Relaxed crystal structures

HBO2 (P31), relaxed in r2SCAN:
{"group": "P3_1", "cell": {"a": 4.481, "c": 4.628}, "sites": [["B", "3a", 0.4574, -0.0205, 0.3333], ["O", "3a", 0.4109, 0.2841, 0.2478], ["O", "3a", 0.1257, 0.7104, 0.4303], ["H", "3a", 0.3755, 0.3658, 0.4396]]}

Be(OH)2 (P31), relaxed in r2SCAN:
{"group": "P3_1", "cell": {"a": 4.871, "c": 5.203}, "sites": [["Be", "3a", 0.458, -0.0049, 0.3333], ["O", "3a", 0.3996, 0.2855, 0.2378], ["O", "3a", 0.1152, 0.71, 0.428], ["H", "3a", 0.1738, 0.2055, 0.243], ["H", "3a", -0.0067, 0.6141, 0.2736]]}

HBO2 (P41), relaxed in r2SCAN:
{"group": "P4_1", "cell": {"a": 4.382, "c": 5.73}, "sites": [["B", "4a", 0.3039, -0.161, -0.005], ["O", "4a", 0.2111, -0.354, 0.2165], ["O", "4a", 0.1535, -0.2558, -0.2075], ["H", "4a", 0.0497, -0.2596, 0.3113]]}

LiH4BO4 (I-4), relaxed in r2SCAN:
{"group": "I-4", "cell": {"a": 5.071, "c": 5.951}, "sites": [["B", "2a", 0, 0, 0], ["Li", "2c", 0, 0.5, 0.25], ["O", "8g", 0.1736, 0.1639, 0.1419], ["H", "8g", 0.2211, 0.0616, 0.2731]]}
